Relaxed structures from a DFT study of an adlayer of CH3O on Si-terminated C49-TiSi2(021) (axes a < c < b)

They can include metastable forms and reference structures, such as a clean host or a free molecule. Learned potentials proposed many of the starting structures, and made any amorphous part.

A slab (C10H30O10Si60Ti30), relaxed in rev-vdW-DF2 with the first 50 atoms held:
140
Lattice="11.7086 0 0 -1.6479 11.592 0 0 0 27.5" pbc="T T F"
Si 1.822 2.099 6
Si 10.859 4.418 6
Si 8.188 6.736 6
Si 5.517 9.055 6
Si 2.845 11.373 6
Si 8.806 2.053 6.371
Si 6.135 4.371 6.371
Si 3.464 6.689 6.371
Si 0.793 9.008 6.371
Si 9.83 11.326 6.371
Ti 7.108 0.096 7.026
Ti 4.437 2.414 7.026
Ti 1.766 4.732 7.026
Ti -0.906 7.051 7.026
Ti 8.132 9.369 7.026
Ti 11.299 2.226 7.299
Ti 8.627 4.544 7.299
Ti 5.956 6.863 7.299
Ti 3.285 9.181 7.299
Ti 0.614 11.499 7.299
Si 9.6 0.269 7.954
Si 6.929 2.587 7.954
Si 4.258 4.906 7.954
Si 1.586 7.224 7.954
Si -1.085 9.543 7.954
Si 4.876 0.222 8.325
Si 2.205 2.541 8.325
Si -0.466 4.859 8.325
Si 8.571 7.177 8.325
Si 5.9 9.496 8.325
Si 0.732 0.844 9.162
Si 9.77 3.162 9.162
Si 7.098 5.481 9.162
Si 4.427 7.799 9.162
Si 1.756 10.117 9.162
Si 7.717 0.797 9.533
Si 5.045 3.115 9.533
Si 2.374 5.434 9.533
Si -0.297 7.752 9.533
Si 8.74 10.07 9.533
Ti 3.347 1.158 10.188
Ti 0.676 3.477 10.188
Ti 9.713 5.795 10.188
Ti 7.042 8.114 10.188
Ti 4.371 10.432 10.188
Ti 10.209 0.97 10.46
Ti 7.538 3.289 10.46
Ti 4.866 5.607 10.46
Ti 2.195 7.926 10.46
Ti -0.476 10.244 10.46
Si 5.836 1.35 11.135
Si 3.184 3.645 11.124
Si 0.521 5.978 11.119
Si 9.559 8.313 11.108
Si 6.866 10.636 11.117
Si 1.131 1.291 11.49
Si 10.117 3.541 11.488
Si 7.444 5.91 11.467
Si 4.778 8.231 11.481
Si 2.145 10.564 11.497
Si 0.693 8.881 12.348
Si 9.733 11.198 12.336
Si 6.022 4.233 12.366
Si 3.346 6.548 12.357
Si 8.682 1.933 12.538
Si 1.295 4.11 12.746
Si 10.328 6.481 12.734
Si 7.63 8.789 12.715
Si 3.878 1.77 12.783
Si 4.92 11.129 12.774
Ti 11.28 2.118 13.304
Ti 8.584 4.529 13.276
Ti 5.881 6.821 13.298
Ti 3.188 9.101 13.306
Ti 0.529 11.4 13.278
Ti 3.799 4.332 13.61
Ti 1.118 6.667 13.641
Ti 10.156 9.009 13.62
Ti 7.509 11.234 13.624
Ti 6.322 2.062 13.692
Si -0.64 4.595 14.137
Si 5.664 9.267 14.147
Si 8.377 6.961 14.154
Si 4.704 0.034 14.31
Si 2.062 2.37 14.298
Si 3.525 6.702 14.816
Si 0.807 9.056 14.808
Si 9.845 11.424 14.801
Si 6.545 4.96 14.958
O 5.31 3.589 15.122
Si 8.773 3.123 15.219
O 0.145 5.584 15.334
O 9.161 7.98 15.316
O 6.535 10.275 15.307
O 7.616 1.846 15.469
H 4.251 2.295 16.338
H 1.567 4.429 16.343
C 4.763 3.262 16.43
O 3.715 6.835 16.495
H 10.554 7.027 16.54
H 7.168 8.704 16.522
O 1.017 9.25 16.471
O -1.586 11.455 16.48
H 6.71 0.363 16.563
O 6.963 5.048 16.598
C 0.746 5.131 16.561
C 9.68 7.685 16.623
C 6.996 9.785 16.581
H 1.094 11.34 16.581
C 7.428 1.176 16.73
O 9.543 3.147 16.69
H 4.048 4.046 16.724
H 3.864 8.917 16.676
H 7.938 10.292 16.832
H 11.312 1.835 17.014
H 8.391 0.784 17.083
H 1.335 1.401 17.105
H 1.148 6.015 17.076
H 9.982 8.64 17.076
H 5.575 3.21 17.165
H -0.016 4.633 17.177
H 6.285 6.928 17.183
H 8.896 7.205 17.229
C 1.274 10.441 17.194
C 0.306 1.026 17.264
C 3.719 8.009 17.291
H 6.227 9.992 17.343
H 7.028 1.875 17.478
H 2.327 10.46 17.532
C 6.44 5.918 17.592
H 2.761 8.107 17.823
C 9.28 3.763 17.943
H 9.348 4.859 17.861
H 5.472 5.559 17.978
H 4.538 7.945 18.028
H 0.611 10.476 18.074
H 0.191 0.752 18.325
H 8.279 3.507 18.324
H 7.165 5.966 18.421
H 10.038 3.403 18.656

A slab (C12H36O12Si60Ti30), relaxed in rev-vdW-DF2 with the first 50 atoms held:
150
Lattice="11.7086 0 0 -1.6479 11.592 0 0 0 27.5" pbc="T T F"
Si 1.822 2.099 6
Si 10.859 4.418 6
Si 8.188 6.736 6
Si 5.517 9.055 6
Si 2.845 11.373 6
Si 8.806 2.053 6.371
Si 6.135 4.371 6.371
Si 3.464 6.689 6.371
Si 0.793 9.008 6.371
Si 9.83 11.326 6.371
Ti 7.108 0.096 7.026
Ti 4.437 2.414 7.026
Ti 1.766 4.732 7.026
Ti -0.906 7.051 7.026
Ti 8.132 9.369 7.026
Ti 11.299 2.226 7.299
Ti 8.627 4.544 7.299
Ti 5.956 6.863 7.299
Ti 3.285 9.181 7.299
Ti 0.614 11.499 7.299
Si 9.6 0.269 7.954
Si 6.929 2.587 7.954
Si 4.258 4.906 7.954
Si 1.586 7.224 7.954
Si -1.085 9.543 7.954
Si 4.876 0.222 8.325
Si 2.205 2.541 8.325
Si -0.466 4.859 8.325
Si 8.571 7.177 8.325
Si 5.9 9.496 8.325
Si 0.732 0.844 9.162
Si 9.77 3.162 9.162
Si 7.098 5.481 9.162
Si 4.427 7.799 9.162
Si 1.756 10.117 9.162
Si 7.717 0.797 9.533
Si 5.045 3.115 9.533
Si 2.374 5.434 9.533
Si -0.297 7.752 9.533
Si 8.74 10.07 9.533
Ti 3.347 1.158 10.188
Ti 0.676 3.477 10.188
Ti 9.713 5.795 10.188
Ti 7.042 8.114 10.188
Ti 4.371 10.432 10.188
Ti 10.209 0.97 10.46
Ti 7.538 3.289 10.46
Ti 4.866 5.607 10.46
Ti 2.195 7.926 10.46
Ti -0.476 10.244 10.46
Si 5.853 1.357 11.145
Si 3.195 3.657 11.132
Si 0.521 5.977 11.104
Si 9.553 8.308 11.101
Si 6.862 10.633 11.116
Si 1.072 1.255 11.471
Si 10.116 3.54 11.472
Si 7.436 5.901 11.454
Si 4.775 8.211 11.468
Si 2.112 10.517 11.473
Si 0.659 8.841 12.337
Si 9.681 11.165 12.341
Si 6.017 4.224 12.398
Si 3.339 6.509 12.353
Si 8.652 1.909 12.495
Si 1.282 4.114 12.75
Si 10.328 6.473 12.706
Si 7.618 8.786 12.708
Si 3.906 1.78 12.795
Si 4.912 11.119 12.804
Ti 8.586 4.517 13.213
Ti 0.481 11.361 13.236
Ti 11.196 2.113 13.293
Ti 5.865 6.799 13.267
Ti 3.181 9.032 13.272
Ti 1.114 6.66 13.621
Ti 10.154 8.996 13.627
Ti 7.488 11.227 13.644
Ti 3.801 4.333 13.682
Ti 6.374 2.076 13.774
Si 1.906 2.19 14.139
Si -0.648 4.604 14.136
Si 8.365 6.944 14.087
Si 5.649 9.22 14.121
Si 2.877 11.421 14.189
Si 3.557 6.715 14.814
Si 0.841 9.073 14.805
Si 9.87 11.427 14.802
Si 6.732 5.008 14.936
Si 9.125 2.964 15.084
O 5.492 3.668 15.188
O 0.111 5.659 15.295
O 9.134 7.874 15.322
O 6.521 10.166 15.325
O 7.826 1.831 15.465
O 2.499 2.95 15.542
O 5.098 0.575 15.611
O 1.281 9.292 16.427
H 7.195 0.192 16.527
H 1.677 5.021 16.497
O 7.241 5.213 16.539
O 3.702 6.849 16.514
H 6.902 8.495 16.512
C 7.032 9.586 16.537
O -1.398 11.372 16.456
H 4.472 2.529 16.555
O 9.823 3.236 16.601
C 5.093 3.418 16.556
C 0.665 5.429 16.595
C 9.637 7.383 16.57
H -0.981 7.456 16.557
H 3.968 8.916 16.589
H 8.099 9.825 16.617
C 7.764 1.103 16.701
H 9.329 6.338 16.719
C 2.01 2.568 16.833
C 4.726 0.129 16.921
H 0.919 2.703 16.882
H 4.519 4.282 16.924
H 8.781 0.848 17.026
H 2.24 1.51 17.031
H 1.996 11.54 16.971
H 0.737 6.401 17.105
H 5.985 3.269 17.178
H 0.015 4.746 17.159
H 3.593 10.783 17.176
H 10.905 1.379 17.293
C 3.881 8.042 17.257
H 5.587 6.175 17.385
H 9.238 8.013 17.383
H 6.477 9.997 17.397
H 7.274 1.705 17.48
H -0.505 9.596 17.47
C 11.352 0.411 17.568
H 2.488 3.202 17.594
C 6.609 5.866 17.632
C 0.545 9.322 17.634
H 5.009 0.9 17.651
C 9.306 3.528 17.891
H 8.212 3.601 17.901
H 7.203 6.748 17.926
H 4.796 7.972 17.871
H 3.02 8.205 17.922
H 8.922 11.359 18.013
H 0.601 8.343 18.147
H 9.708 4.497 18.233
H 0.412 0.58 18.343
H 0.996 10.075 18.307
H 6.574 5.182 18.499
H 9.629 2.747 18.602

A slab (C12H36O12Si60Ti30), relaxed in rev-vdW-DF2 with the first 50 atoms held:
150
Lattice="11.7086 0 0 -1.6479 11.592 0 0 0 27.5" pbc="T T F"
Si 1.822 2.099 6
Si 10.859 4.418 6
Si 8.188 6.736 6
Si 5.517 9.055 6
Si 2.845 11.373 6
Si 8.806 2.053 6.371
Si 6.135 4.371 6.371
Si 3.464 6.689 6.371
Si 0.793 9.008 6.371
Si 9.83 11.326 6.371
Ti 7.108 0.096 7.026
Ti 4.437 2.414 7.026
Ti 1.766 4.732 7.026
Ti -0.906 7.051 7.026
Ti 8.132 9.369 7.026
Ti 11.299 2.226 7.299
Ti 8.627 4.544 7.299
Ti 5.956 6.863 7.299
Ti 3.285 9.181 7.299
Ti 0.614 11.499 7.299
Si 9.6 0.269 7.954
Si 6.929 2.587 7.954
Si 4.258 4.906 7.954
Si 1.586 7.224 7.954
Si -1.085 9.543 7.954
Si 4.876 0.222 8.325
Si 2.205 2.541 8.325
Si -0.466 4.859 8.325
Si 8.571 7.177 8.325
Si 5.9 9.496 8.325
Si 0.732 0.844 9.162
Si 9.77 3.162 9.162
Si 7.098 5.481 9.162
Si 4.427 7.799 9.162
Si 1.756 10.117 9.162
Si 7.717 0.797 9.533
Si 5.045 3.115 9.533
Si 2.374 5.434 9.533
Si -0.297 7.752 9.533
Si 8.74 10.07 9.533
Ti 3.347 1.158 10.188
Ti 0.676 3.477 10.188
Ti 9.713 5.795 10.188
Ti 7.042 8.114 10.188
Ti 4.371 10.432 10.188
Ti 10.209 0.97 10.46
Ti 7.538 3.289 10.46
Ti 4.866 5.607 10.46
Ti 2.195 7.926 10.46
Ti -0.476 10.244 10.46
Si 5.861 1.367 11.145
Si 3.179 3.668 11.126
Si 0.499 5.972 11.123
Si 9.546 8.302 11.125
Si 6.895 10.632 11.146
Si 1.112 1.282 11.466
Si 10.147 3.595 11.464
Si 7.473 5.921 11.471
Si 4.783 8.208 11.476
Si 2.111 10.526 11.469
Si 8.703 1.928 12.432
Si 6.039 4.239 12.403
Si 3.347 6.547 12.385
Si 0.666 8.874 12.382
Si 9.715 11.217 12.402
Si 1.252 4.126 12.734
Si 10.268 6.46 12.731
Si 3.916 1.847 12.76
Si 7.633 8.777 12.754
Si 4.975 11.122 12.768
Ti 11.269 2.195 13.227
Ti 8.598 4.508 13.22
Ti 0.55 11.461 13.249
Ti 5.921 6.79 13.275
Ti 3.202 9.104 13.288
Ti 1.096 6.662 13.617
Ti 10.149 8.994 13.647
Ti 6.459 2.053 13.741
Ti 3.776 4.362 13.651
Ti 7.499 11.315 13.744
Si 5.656 9.213 14.13
Si 2.984 11.546 14.114
Si -0.593 4.723 14.215
Si 2.084 2.41 14.291
Si 8.445 7.046 14.283
Si 0.317 0.381 14.964
Si 9.427 2.742 14.961
Si 6.731 4.93 14.96
Si 3.894 7.165 14.962
Si 1.166 9.523 14.968
O 2.673 5.767 15.108
O 0.011 8.07 15.086
O 5.428 3.662 15.18
O 9.283 10.511 15.179
O 8.243 1.394 15.251
O 5.326 0.723 15.478
O 6.356 9.991 15.488
H 10.659 6.669 16.149
H 1.204 4.828 16.199
H 4.124 2.673 16.427
C 2.183 5.287 16.382
C -0.368 7.502 16.36
C 4.997 3.328 16.52
H 8.689 9.016 16.464
C 9.145 10.011 16.53
H 7.33 0.2 16.64
O 0.308 0.752 16.609
C 8.016 1.038 16.634
O 9.61 3.084 16.599
O 6.988 5.03 16.629
O 3.921 7.521 16.622
O 1.054 9.925 16.612
H 8.994 5.571 16.715
C 4.981 0.274 16.795
H -0.029 3.216 16.767
H 2.866 4.54 16.798
C 6.176 9.451 16.804
H 0.522 7.131 16.878
H 6.592 8.432 16.851
H 3.596 10.803 16.902
H 3.902 0.387 16.956
H 2.06 1.806 17.023
H -0.86 8.249 16.987
H 5.106 9.405 17.038
H 10.139 9.958 16.993
H 8.972 0.767 17.105
H 5.81 2.839 17.065
H 4.741 4.246 17.06
H 2.09 6.127 17.08
H 8.537 10.699 17.125
H 7.603 1.898 17.177
C 10.758 3.485 17.306
C 8.066 5.643 17.301
H 5.442 6.307 17.406
H 5.531 0.859 17.541
C 1.355 1.09 17.49
H 10.753 4.577 17.479
H 7.856 6.712 17.495
H 6.687 10.087 17.535
H 2.41 8.674 17.607
C 4.571 6.899 17.723
H 1.914 0.191 17.793
C 1.6 9.39 17.809
H 10.759 2.978 18.287
H 8.212 5.125 18.264
H 3.873 6.24 18.269
H 0.919 1.564 18.384
H 4.902 7.682 18.427
H 0.811 8.896 18.401
H 1.999 10.217 18.423

A slab (C12H36O12Si60Ti30), relaxed in rev-vdW-DF2 with the first 50 atoms held:
150
Lattice="11.7086 0 0 -1.6479 11.592 0 0 0 27.5" pbc="T T F"
Si 1.822 2.099 6
Si 10.859 4.418 6
Si 8.188 6.736 6
Si 5.517 9.055 6
Si 2.845 11.373 6
Si 8.806 2.053 6.371
Si 6.135 4.371 6.371
Si 3.464 6.689 6.371
Si 0.793 9.008 6.371
Si 9.83 11.326 6.371
Ti 7.108 0.096 7.026
Ti 4.437 2.414 7.026
Ti 1.766 4.732 7.026
Ti -0.906 7.051 7.026
Ti 8.132 9.369 7.026
Ti 11.299 2.226 7.299
Ti 8.627 4.544 7.299
Ti 5.956 6.863 7.299
Ti 3.285 9.181 7.299
Ti 0.614 11.499 7.299
Si 9.6 0.269 7.954
Si 6.929 2.587 7.954
Si 4.258 4.906 7.954
Si 1.586 7.224 7.954
Si -1.085 9.543 7.954
Si 4.876 0.222 8.325
Si 2.205 2.541 8.325
Si -0.466 4.859 8.325
Si 8.571 7.177 8.325
Si 5.9 9.496 8.325
Si 0.732 0.844 9.162
Si 9.77 3.162 9.162
Si 7.098 5.481 9.162
Si 4.427 7.799 9.162
Si 1.756 10.117 9.162
Si 7.717 0.797 9.533
Si 5.045 3.115 9.533
Si 2.374 5.434 9.533
Si -0.297 7.752 9.533
Si 8.74 10.07 9.533
Ti 3.347 1.158 10.188
Ti 0.676 3.477 10.188
Ti 9.713 5.795 10.188
Ti 7.042 8.114 10.188
Ti 4.371 10.432 10.188
Ti 10.209 0.97 10.46
Ti 7.538 3.289 10.46
Ti 4.866 5.607 10.46
Ti 2.195 7.926 10.46
Ti -0.476 10.244 10.46
Si 5.861 1.367 11.145
Si 3.179 3.668 11.126
Si 0.499 5.972 11.123
Si 9.546 8.302 11.125
Si 6.894 10.632 11.146
Si 1.113 1.282 11.466
Si 10.148 3.595 11.464
Si 7.473 5.921 11.471
Si 4.783 8.208 11.476
Si 2.111 10.526 11.47
Si 8.703 1.928 12.432
Si 6.039 4.239 12.403
Si 3.347 6.547 12.385
Si 0.666 8.874 12.382
Si 9.715 11.217 12.402
Si 1.252 4.126 12.735
Si 10.268 6.459 12.731
Si 3.917 1.847 12.761
Si 7.633 8.777 12.754
Si 4.974 11.122 12.769
Ti 11.27 2.195 13.227
Ti 8.599 4.507 13.22
Ti 0.55 11.461 13.249
Ti 5.921 6.79 13.275
Ti 3.202 9.104 13.289
Ti 1.096 6.662 13.617
Ti 10.149 8.994 13.647
Ti 6.46 2.053 13.741
Ti 3.776 4.362 13.652
Ti 7.499 11.315 13.744
Si 5.656 9.213 14.13
Si 2.983 11.546 14.115
Si -0.593 4.723 14.216
Si 2.084 2.41 14.292
Si 8.445 7.046 14.281
Si 0.317 0.38 14.964
Si 9.428 2.74 14.961
Si 6.732 4.93 14.959
Si 3.895 7.165 14.961
Si 1.166 9.521 14.968
O 2.674 5.768 15.108
O 0.009 8.069 15.086
O 5.429 3.663 15.181
O 9.282 10.511 15.178
O 8.243 1.394 15.251
O 5.324 0.723 15.479
O 6.356 9.991 15.489
H 10.647 6.675 16.147
H 1.205 4.829 16.201
H 4.126 2.676 16.431
C 2.184 5.288 16.383
C -0.373 7.501 16.359
C 5 3.332 16.522
H 8.686 9.017 16.463
C 9.143 10.012 16.529
H 7.327 0.201 16.639
O 0.309 0.75 16.609
C 8.015 1.038 16.633
O 9.613 3.081 16.598
O 6.993 5.033 16.627
O 3.924 7.52 16.622
O 1.055 9.922 16.612
H 9.007 5.541 16.714
C 4.979 0.274 16.797
H -0.025 3.211 16.764
H 2.867 4.542 16.799
C 6.175 9.452 16.805
H 0.514 7.122 16.876
H 6.59 8.433 16.854
H 3.595 10.803 16.904
H 3.9 0.385 16.957
H 2.072 1.788 17.021
H -0.859 8.251 16.988
H 5.104 9.406 17.038
H 10.136 9.958 16.994
H 8.97 0.765 17.105
H 5.813 2.843 17.067
H 4.745 4.25 17.061
H 2.092 6.129 17.081
H 8.535 10.701 17.124
H 7.603 1.899 17.176
C 10.763 3.474 17.307
C 8.076 5.644 17.292
H 5.449 6.315 17.41
H 5.527 0.861 17.543
C 1.359 1.082 17.491
H 10.758 4.565 17.491
H 7.885 6.721 17.459
H 6.685 10.089 17.536
H 2.407 8.664 17.604
C 4.574 6.901 17.724
H 1.907 0.18 17.801
C 1.6 9.383 17.808
H 10.767 2.957 18.283
H 8.208 5.146 18.268
H 3.878 6.238 18.268
H 0.926 1.567 18.38
H 4.897 7.686 18.43
H 0.809 8.891 18.4
H 2.003 10.208 18.423

A slab (C12H36O12Si60Ti30), relaxed in rev-vdW-DF2 with the first 50 atoms held:
150
Lattice="11.7086 0 0 -1.6479 11.592 0 0 0 27.5" pbc="T T F"
Si 1.822 2.099 6
Si 10.859 4.418 6
Si 8.188 6.736 6
Si 5.517 9.055 6
Si 2.845 11.373 6
Si 8.806 2.053 6.371
Si 6.135 4.371 6.371
Si 3.464 6.689 6.371
Si 0.793 9.008 6.371
Si 9.83 11.326 6.371
Ti 7.108 0.096 7.026
Ti 4.437 2.414 7.026
Ti 1.766 4.732 7.026
Ti -0.906 7.051 7.026
Ti 8.132 9.369 7.026
Ti 11.299 2.226 7.299
Ti 8.627 4.544 7.299
Ti 5.956 6.863 7.299
Ti 3.285 9.181 7.299
Ti 0.614 11.499 7.299
Si 9.6 0.269 7.954
Si 6.929 2.587 7.954
Si 4.258 4.906 7.954
Si 1.586 7.224 7.954
Si -1.085 9.543 7.954
Si 4.876 0.222 8.325
Si 2.205 2.541 8.325
Si -0.466 4.859 8.325
Si 8.571 7.177 8.325
Si 5.9 9.496 8.325
Si 0.732 0.844 9.162
Si 9.77 3.162 9.162
Si 7.098 5.481 9.162
Si 4.427 7.799 9.162
Si 1.756 10.117 9.162
Si 7.717 0.797 9.533
Si 5.045 3.115 9.533
Si 2.374 5.434 9.533
Si -0.297 7.752 9.533
Si 8.74 10.07 9.533
Ti 3.347 1.158 10.188
Ti 0.676 3.477 10.188
Ti 9.713 5.795 10.188
Ti 7.042 8.114 10.188
Ti 4.371 10.432 10.188
Ti 10.209 0.97 10.46
Ti 7.538 3.289 10.46
Ti 4.866 5.607 10.46
Ti 2.195 7.926 10.46
Ti -0.476 10.244 10.46
Si 5.854 1.356 11.144
Si 3.195 3.656 11.13
Si 0.521 5.977 11.103
Si 9.552 8.309 11.102
Si 6.862 10.633 11.114
Si 1.073 1.256 11.47
Si 10.116 3.541 11.471
Si 7.433 5.902 11.455
Si 4.775 8.211 11.471
Si 2.112 10.513 11.474
Si 0.659 8.839 12.339
Si 9.682 11.165 12.339
Si 6.016 4.223 12.396
Si 3.34 6.507 12.355
Si 8.653 1.912 12.495
Si 1.282 4.115 12.745
Si 10.328 6.475 12.704
Si 7.615 8.789 12.71
Si 3.907 1.776 12.789
Si 4.914 11.114 12.801
Ti 8.586 4.518 13.211
Ti 0.481 11.36 13.237
Ti 11.197 2.116 13.291
Ti 5.864 6.801 13.275
Ti 3.182 9.026 13.284
Ti 1.115 6.66 13.621
Ti 10.154 8.999 13.627
Ti 7.487 11.232 13.638
Ti 3.798 4.323 13.68
Ti 6.374 2.071 13.77
Si 1.908 2.191 14.132
Si -0.648 4.606 14.133
Si 8.363 6.945 14.083
Si 5.654 9.224 14.141
Si 2.878 11.418 14.179
Si 3.552 6.697 14.821
Si 0.836 9.072 14.808
Si 9.867 11.44 14.798
Si 6.721 4.997 14.928
Si 9.11 2.989 15.093
O 5.495 3.648 15.183
O 0.107 5.661 15.294
O 9.134 7.872 15.32
O 6.537 10.202 15.323
O 7.83 1.839 15.466
O 2.518 2.971 15.519
O 5.096 0.564 15.605
O 1.249 9.241 16.447
H 7.197 0.216 16.55
H 1.67 5.043 16.51
O 7.2 5.197 16.543
O 3.704 6.727 16.52
H 7.052 8.564 16.502
C 7.089 9.659 16.534
O -1.407 11.393 16.454
H 4.508 2.497 16.568
O 9.808 3.269 16.608
C 5.099 3.406 16.556
C 0.649 5.43 16.6
C 9.637 7.37 16.564
H -0.985 7.477 16.567
H 8.135 9.977 16.617
C 7.77 1.127 16.712
H 9.364 6.311 16.686
C 2.052 2.593 16.819
C 4.759 0.053 16.9
H 0.96 2.706 16.876
H 4.502 4.263 16.904
H 4.44 8.648 16.885
H 8.788 0.872 17.035
H 2.307 1.542 17.025
H 2.023 11.52 16.988
H 0.005 4.731 17.149
H 0.697 6.399 17.119
H 6.165 6.916 17.081
H 3.58 10.662 17.067
H 5.994 3.297 17.181
H 10.932 1.433 17.273
C 3.859 7.845 17.376
H 9.204 7.966 17.386
H -0.562 9.594 17.434
H 6.503 10.022 17.395
H 7.286 1.742 17.484
C 6.637 6.037 17.536
C 11.374 0.467 17.562
H 2.522 3.244 17.57
C 0.487 9.345 17.635
H 5.113 0.762 17.662
H 2.883 8.262 17.654
C 9.31 3.544 17.91
H 8.224 3.696 17.92
H 8.946 11.435 18.038
H 5.867 5.508 18.125
H 7.44 6.36 18.218
H 0.547 8.402 18.21
H 0.451 0.644 18.318
H 9.784 4.468 18.286
H 4.396 7.527 18.286
H 0.911 10.148 18.267
H 9.578 2.717 18.592

A slab (C13H39O13Si60Ti30), relaxed in rev-vdW-DF2 with the first 50 atoms held:
155
Lattice="11.7086 0 0 -1.6479 11.592 0 0 0 27.5" pbc="T T F"
Si 1.822 2.099 6
Si 10.859 4.418 6
Si 8.188 6.736 6
Si 5.517 9.055 6
Si 2.845 11.373 6
Si 8.806 2.053 6.371
Si 6.135 4.371 6.371
Si 3.464 6.689 6.371
Si 0.793 9.008 6.371
Si 9.83 11.326 6.371
Ti 7.108 0.096 7.026
Ti 4.437 2.414 7.026
Ti 1.766 4.732 7.026
Ti -0.906 7.051 7.026
Ti 8.132 9.369 7.026
Ti 11.299 2.226 7.299
Ti 8.627 4.544 7.299
Ti 5.956 6.863 7.299
Ti 3.285 9.181 7.299
Ti 0.614 11.499 7.299
Si 9.6 0.269 7.954
Si 6.929 2.587 7.954
Si 4.258 4.906 7.954
Si 1.586 7.224 7.954
Si -1.085 9.543 7.954
Si 4.876 0.222 8.325
Si 2.205 2.541 8.325
Si -0.466 4.859 8.325
Si 8.571 7.177 8.325
Si 5.9 9.496 8.325
Si 0.732 0.844 9.162
Si 9.77 3.162 9.162
Si 7.098 5.481 9.162
Si 4.427 7.799 9.162
Si 1.756 10.117 9.162
Si 7.717 0.797 9.533
Si 5.045 3.115 9.533
Si 2.374 5.434 9.533
Si -0.297 7.752 9.533
Si 8.74 10.07 9.533
Ti 3.347 1.158 10.188
Ti 0.676 3.477 10.188
Ti 9.713 5.795 10.188
Ti 7.042 8.114 10.188
Ti 4.371 10.432 10.188
Ti 10.209 0.97 10.46
Ti 7.538 3.289 10.46
Ti 4.866 5.607 10.46
Ti 2.195 7.926 10.46
Ti -0.476 10.244 10.46
Si 5.855 1.364 11.143
Si 0.52 5.971 11.129
Si 9.54 8.312 11.071
Si 6.858 10.63 11.111
Si 3.191 3.659 11.151
Si 1.078 1.279 11.486
Si 10.11 3.531 11.497
Si 7.489 5.925 11.453
Si 4.77 8.208 11.457
Si 2.12 10.526 11.464
Si 0.672 8.837 12.317
Si 9.687 11.191 12.311
Si 6.047 4.253 12.377
Si 3.341 6.524 12.403
Si 8.695 1.96 12.564
Si 10.276 6.547 12.683
Si 7.644 8.764 12.683
Si 3.934 1.781 12.831
Si 4.901 11.144 12.792
Si 1.295 4.087 12.877
Ti 5.928 6.822 13.195
Ti 3.18 9.048 13.248
Ti 0.487 11.358 13.218
Ti 8.562 4.587 13.303
Ti 11.204 2.096 13.438
Ti 10.168 9.019 13.538
Ti 7.486 11.197 13.581
Ti 6.401 2.128 13.72
Ti 3.853 4.35 13.678
Ti 1.091 6.694 13.656
Si 10.989 4.748 14.047
Si 5.664 9.227 14.049
Si 2.002 2.126 14.25
Si 2.871 11.381 14.243
Si 8.505 7.137 14.284
Si 0.854 9.118 14.772
Si 9.832 11.283 14.774
Si 6.565 5.199 15.002
Si 4.063 7.181 14.98
O 5.48 3.736 15.201
O 3.05 5.711 15.249
O 6.522 10.17 15.25
O 0.057 5.633 15.341
Si 8.829 3.284 15.422
O 7.746 1.913 15.462
O 10.357 2.461 15.598
O 5.068 0.286 15.763
O 2.55 2.483 15.817
H 7.808 8.867 16.244
H 0.529 2.889 16.318
H -0.852 7.23 16.314
H 7.335 0.139 16.395
H 5.074 2.147 16.447
O 0.876 9.615 16.412
C 5.308 3.206 16.55
H 1.917 4.5 16.477
C -0.644 6.163 16.479
O 4.192 7.795 16.548
C 7.037 9.618 16.471
O 9.818 11.527 16.462
H 2.342 0.535 16.573
C 7.807 1.086 16.634
C 2.57 5.368 16.564
O 6.484 5.618 16.632
H 10.116 5.63 16.622
C 11.223 2.781 16.704
H 3.772 10.035 16.703
H 8.865 0.92 16.894
C 2.512 1.567 16.915
H 8.325 6.566 16.926
C 3.424 11.054 16.935
O 8.649 3.901 16.974
H 2.014 6.217 16.973
H 6.205 9.163 17.024
H 6.235 3.36 17.108
H 4.493 3.729 17.054
H 10.022 9.556 17.145
H 7.481 10.432 17.052
H 10.929 3.725 17.174
H 3.41 5.138 17.229
H 1.705 7.925 17.29
H 2.413 10.999 17.349
H 11.192 1.963 17.433
H -0.012 6.029 17.372
C 7.375 6.358 17.44
H 3.468 1.617 17.453
H 7.283 1.565 17.473
C 1.105 8.81 17.544
C 10.043 10.601 17.504
H 1.708 1.846 17.614
H 6.919 7.318 17.715
H 4.089 11.516 17.68
C 4.332 7.423 17.907
H 4.867 6.471 18.022
H 0.155 8.478 17.999
H -0.687 10.784 17.975
C 8.768 3.518 18.328
H 1.661 9.386 18.304
H 9.258 10.726 18.273
H 7.582 5.801 18.367
H 3.348 7.346 18.399
H 4.898 8.215 18.429
H 9.229 2.529 18.466
H 7.77 3.504 18.803
H 9.386 4.262 18.863
